Relaxed structures: RuAl(110) on CaO(001) (rock salt structure)

The metal film is strained to fit the substrate, and the learned potential PET-MAD placed it. DFT then relaxed the substrate's upper half and the film's two nearest planes, with the rest of the film rigid.

The substrate's slab alone (36 Ca and 36 O atoms), relaxed in r2SCAN+rVV10:
72
Lattice="3.3798 6.7596 0 -13.5192 3.3798 0 0 0 27.1648" pbc="T T F"
O 0 -0.001 5.522
Ca -5.07 1.689 5.5
Ca -1.69 1.689 5.5
O -10.139 3.379 5.522
O -6.76 3.379 5.522
O -3.38 3.379 5.522
O 0 3.379 5.522
Ca -11.829 5.069 5.5
Ca -8.45 5.069 5.5
Ca -5.07 5.069 5.5
Ca -1.69 5.069 5.5
Ca 1.69 5.069 5.5
O -10.139 6.759 5.522
O -6.76 6.759 5.522
O -3.38 6.759 5.522
O 0 6.759 5.522
Ca -8.45 8.449 5.5
Ca -5.07 8.449 5.5
Ca 0 0 7.859
O -5.07 1.69 7.859
O -1.69 1.69 7.859
Ca -10.139 3.38 7.859
Ca -6.76 3.38 7.859
Ca -3.38 3.38 7.859
Ca 0 3.38 7.859
O -11.829 5.07 7.859
O -8.45 5.07 7.859
O -5.07 5.07 7.859
O -1.69 5.07 7.859
O 1.69 5.07 7.859
Ca -10.139 6.76 7.859
Ca -6.76 6.76 7.859
Ca -3.38 6.76 7.859
Ca 0 6.76 7.859
O -8.45 8.45 7.859
O -5.07 8.45 7.859
O 0 0 10.268
Ca -5.07 1.69 10.257
Ca -1.69 1.69 10.257
O -10.139 3.38 10.268
O -6.76 3.38 10.268
O -3.38 3.38 10.268
O 0 3.38 10.268
Ca -11.829 5.07 10.257
Ca -8.45 5.07 10.257
Ca -5.07 5.07 10.257
Ca -1.69 5.07 10.257
Ca 1.69 5.07 10.257
O -10.139 6.759 10.268
O -6.76 6.759 10.268
O -3.38 6.759 10.268
O 0 6.759 10.268
Ca -8.45 8.449 10.257
Ca -5.07 8.449 10.257
Ca 0 0 12.619
O -5.07 1.69 12.596
O -1.69 1.69 12.596
Ca -10.139 3.38 12.619
Ca -6.76 3.38 12.619
Ca -3.38 3.38 12.619
Ca 0 3.38 12.619
O -11.829 5.069 12.596
O -8.45 5.069 12.596
O -5.07 5.069 12.596
O -1.69 5.069 12.596
O 1.69 5.069 12.596
Ca -10.139 6.759 12.619
Ca -6.76 6.759 12.619
Ca -3.38 6.759 12.619
Ca 0 6.759 12.619
O -8.45 8.449 12.596
O -5.07 8.449 12.596

The strained film alone (32 Al and 32 Ru atoms), relaxed in r2SCAN+rVV10:
64
Lattice="3.3798 6.7596 0 -13.5192 3.3798 0 0 0 27.1648" pbc="T T F"
Ru -1.407 1.763 14.962
Al -3.73 2.819 14.975
Ru -10.279 3.03 14.962
Al 0.494 3.664 14.975
Ru -6.054 3.875 14.962
Al -12.602 4.087 14.975
Ru -1.829 4.72 14.962
Al -8.378 4.931 14.975
Ru 2.396 5.565 14.962
Al -4.153 5.776 14.975
Ru -10.701 5.988 14.962
Al 0.072 6.621 14.975
Ru -6.476 6.833 14.962
Ru -2.252 7.678 14.962
Al -8.8 7.889 14.975
Al -4.575 8.734 14.975
Ru -3.519 1.34 17.044
Ru 0.705 2.185 17.044
Al -5.843 2.397 17.039
Al -1.618 3.242 17.039
Ru -8.167 3.453 17.044
Ru -3.942 4.298 17.044
Al -10.49 4.509 17.039
Ru 0.283 5.143 17.044
Al -6.265 5.354 17.039
Al -2.041 6.199 17.039
Ru -8.589 6.41 17.044
Al 2.184 7.044 17.039
Ru -4.364 7.255 17.044
Al -10.912 7.466 17.039
Al -6.688 8.311 17.039
Ru -9.011 9.367 17.044
Ru -1.407 1.763 19.112
Al -3.731 2.819 19.112
Ru -10.279 3.03 19.112
Al 0.494 3.664 19.112
Ru -6.054 3.875 19.112
Al -12.602 4.086 19.112
Ru -1.829 4.72 19.112
Al -8.378 4.931 19.112
Ru 2.395 5.565 19.112
Al -4.153 5.776 19.112
Ru -10.701 5.987 19.112
Al 0.072 6.621 19.112
Ru -6.477 6.832 19.112
Ru -2.252 7.677 19.112
Al -8.8 7.889 19.112
Al -4.576 8.734 19.112
Ru -3.519 1.34 21.217
Ru 0.705 2.185 21.217
Al -5.843 2.396 21.217
Al -1.618 3.241 21.217
Ru -8.167 3.453 21.217
Ru -3.942 4.298 21.217
Al -10.49 4.509 21.217
Ru 0.283 5.143 21.217
Al -6.265 5.354 21.217
Al -2.041 6.199 21.217
Ru -8.589 6.41 21.217
Al 2.184 7.044 21.217
Ru -4.364 7.255 21.217
Al -10.913 7.466 21.217
Al -6.688 8.311 21.217
Ru -9.011 9.367 21.217
